Relaxed structures from a DFT study of gaseous TiCl2(NEt2); name: dichloro(diethylamido)titanium

They can include metastable forms and fragments. An ion may have rearranged or come apart. Learned potentials proposed many of the starting structures.

The neutral form of TiCl2(NEt2) (4 C, 2 Cl, 10 H, 1 N and 1 Ti atoms, doublet), relaxed in ωB97X-D3(BJ):
18
pbc="F F F"
Ti -0.412 2.346 0.619
Cl -1.919 2.778 2.213
Cl 0.726 3.947 -0.447
C 2.016 -0.564 -0.542
C 0.78 0.23 -0.961
N -0.099 0.581 0.156
C -0.725 -0.523 0.886
C -1.678 -1.358 0.034
H 2.585 -0.018 0.227
H 1.752 -1.553 -0.137
H 2.675 -0.725 -1.409
H 1.097 1.169 -1.444
H 0.209 -0.328 -1.724
H 0.055 -1.166 1.329
H -1.28 -0.09 1.735
H -2.175 -2.119 0.657
H -2.455 -0.721 -0.417
H -1.152 -1.885 -0.776

The cation of TiCl2(NEt2) (4 C, 2 Cl, 10 H, 1 N and 1 Ti atoms, charge +1, singlet), relaxed in ωB97X-D3(BJ):
18
pbc="F F F"
Ti -0.579 1.787 0.039
Cl -2.267 1.649 -1.298
Cl -0.934 2.897 1.837
C 1.328 1.428 -1.208
C 0.996 0.036 -0.604
N -0.05 0.152 0.428
C -0.385 -0.99 1.28
C -1.021 -2.129 0.493
H 0.542 1.85 -1.882
H 1.647 2.17 -0.438
H 2.196 1.351 -1.876
H 0.698 -0.657 -1.405
H 1.912 -0.333 -0.116
H 0.542 -1.312 1.784
H -1.067 -0.615 2.056
H -1.308 -2.933 1.186
H -1.926 -1.789 -0.032
H -0.325 -2.561 -0.243

The anion of TiCl2(NEt2) (4 C, 2 Cl, 10 H, 1 N and 1 Ti atoms, charge -1, triplet), relaxed in ωB97X-D3(BJ):
18
pbc="F F F"
Ti -1.773 0.614 -0.147
Cl -2.292 1.691 -2.201
Cl -3.173 0.202 1.727
C 0.849 2.293 0.256
C 1.25 0.821 0.197
N 0.107 -0.039 0.015
C 0.498 -1.425 -0.046
C -0.703 -2.346 -0.244
H 1.732 2.945 0.374
H 0.172 2.479 1.107
H 0.324 2.591 -0.666
H 1.807 0.561 1.129
H 1.988 0.687 -0.63
H 1.031 -1.732 0.886
H 1.228 -1.603 -0.871
H -1.217 -2.117 -1.192
H -1.43 -2.218 0.575
H -0.397 -3.406 -0.269

The neutral form of TiCl(NEt2) (4 C, 1 Cl, 10 H, 1 N and 1 Ti atoms, triplet), relaxed in ωB97X-D3(BJ):
17
pbc="F F F"
Ti -0.227 -0.642 1.737
Cl -0.411 -2.731 2.623
C -0.104 1.957 1.439
C 0.05 1.511 -0.014
N 0.006 0.066 -0.036
C 0.141 -0.527 -1.349
C 0.087 -2.046 -1.272
H -1.076 1.623 1.863
H 0.723 1.567 2.071
H -0.085 3.048 1.567
H 1.005 1.903 -0.42
H -0.76 1.959 -0.625
H -0.662 -0.158 -2.02
H 1.097 -0.211 -1.816
H 0.19 -2.498 -2.271
H -0.869 -2.385 -0.841
H 0.896 -2.437 -0.635

The cation of TiCl(NEt2) (4 C, 1 Cl, 10 H, 1 N and 1 Ti atoms, charge +1, doublet), relaxed in ωB97X-D3(BJ):
17
pbc="F F F"
Ti -0.235 -0.449 1.661
Cl -0.317 -2.458 2.503
C -0.122 1.928 1.501
C 0.049 1.484 0.032
N -0.005 0.021 -0.068
C 0.145 -0.583 -1.388
C 0.075 -2.099 -1.301
H -1.128 1.69 1.924
H 0.697 1.568 2.173
H -0.055 3.021 1.587
H 1.019 1.854 -0.34
H -0.755 1.937 -0.571
H -0.651 -0.186 -2.042
H 1.111 -0.255 -1.811
H 0.184 -2.541 -2.301
H -0.893 -2.431 -0.893
H 0.88 -2.501 -0.666

The anion of TiCl(NEt2) (4 C, 1 Cl, 10 H, 1 N and 1 Ti atoms, charge -1, doublet), relaxed in ωB97X-D3(BJ):
17
pbc="F F F"
Ti -0.919 2.027 0.845
Cl -2.569 2.528 2.397
C 2.133 0.401 -0.938
C 0.664 0.809 -1.115
N -0.219 0.427 -0.033
C -0.435 -0.993 0.083
C -1.509 -1.314 1.118
H 2.247 -0.694 -0.891
H 2.53 0.824 -0.002
H 2.749 0.767 -1.779
H 0.631 1.916 -1.216
H 0.293 0.417 -2.09
H -0.739 -1.42 -0.901
H 0.496 -1.533 0.364
H -1.221 -0.925 2.108
H -1.668 -2.403 1.201
H -2.464 -0.836 0.848
